Relaxed structures: InAs0.8125Sb0.1875/In0.25Al0.75As0.3125Sb0.6875 on In0.75Al0.25As(001)

Each layer is strained to the substrate's lattice, and an alloy is one quasirandom cell.

A superlattice of the two layers (Al17As26In31Sb22), relaxed in r2SCAN:
96
Lattice="8.4584 0 0 0 8.4584 0 0 0 37.7499" pbc="T T T"
In 8.441 4.191 0.83
In 0.012 0.041 0.855
In 4.206 0.035 0.924
In 4.23 4.202 0.947
As 6.362 0.043 2.415
As 2.07 4.191 2.426
As 6.373 4.191 2.437
As 2.084 0.039 2.453
In 2.028 6.336 3.923
In 6.42 6.352 3.911
In 2.109 2.123 4.047
In 6.336 2.11 4.039
As 8.45 6.344 5.544
As 4.226 2.117 5.61
As 8.45 2.116 5.574
Sb 4.228 6.342 5.582
In 8.453 4.236 7.101
In 8.455 8.452 7.097
In 4.227 0.078 7.251
In 4.229 4.151 7.256
As 2.055 0.009 8.715
As 6.399 0.009 8.719
As 2.056 4.219 8.721
As 6.398 4.219 8.725
In 2.012 2.111 10.272
In 6.446 2.112 10.275
In 2.028 6.347 10.26
In 6.43 6.345 10.264
As 0.001 2.113 11.918
Sb 4.229 2.101 11.914
As 0.001 6.343 11.92
Sb 4.228 6.354 11.925
In 8.454 0.011 13.471
In 0.009 4.216 13.472
In 4.239 0.002 13.695
In 4.224 4.224 13.657
As 2.051 0.018 15.118
As 6.415 0.017 15.139
As 2.069 4.204 15.117
As 6.395 4.206 15.094
In 2.039 6.342 16.623
In 6.429 6.32 16.625
In 2.106 2.107 16.703
In 6.364 2.133 16.699
As 4.238 2.093 18.28
As 0.005 2.193 18.254
As 0.007 6.263 18.256
Sb 4.233 6.358 18.31
Al 0.025 4.222 19.619
In 8.418 0.003 19.72
Al 4.215 4.106 19.699
Al 4.301 0.116 19.764
As 6.268 0.032 21.203
Sb 6.373 4.201 21.183
Sb 2.096 4.19 21.279
Sb 2.199 0.039 21.363
Al 2.117 6.325 22.827
In 6.333 6.442 22.82
In 6.358 2.019 22.893
Al 2.105 2.136 22.943
Sb 0.099 6.383 24.502
Sb 4.125 6.376 24.482
Sb 0.083 2.074 24.606
Sb 4.154 2.085 24.58
Al 4.208 4.273 26.023
Al 0.04 4.26 26.069
Al 4.094 8.414 26.146
Al 0.163 8.425 26.19
Sb 6.325 4.355 27.55
Sb 6.339 8.343 27.554
Sb 2.154 4.243 27.66
As 2.151 8.422 27.68
Al 2.233 1.998 29.089
In 6.229 2.122 29.157
Al 2.141 6.436 29.171
Al 6.327 6.348 29.26
As 0.031 6.318 30.515
Sb 0.113 2.165 30.615
As 4.202 6.382 30.599
As 4.1 2.072 30.691
Al 4.146 4.253 31.93
Al 0.083 4.38 32.016
Al 4.247 8.431 32.054
In 8.417 8.354 32.185
Sb 6.32 4.258 33.402
As 6.192 8.426 33.533
Sb 2.143 4.288 33.669
Sb 2.233 8.421 33.774
In 6.292 2.06 35.094
Al 2.134 2.148 35.234
In 6.263 6.391 35.171
Al 2.146 6.326 35.345
Sb 0.031 2.102 36.772
Sb 4.17 2.131 36.872
Sb 0.014 6.359 36.855
Sb 4.174 6.336 36.97
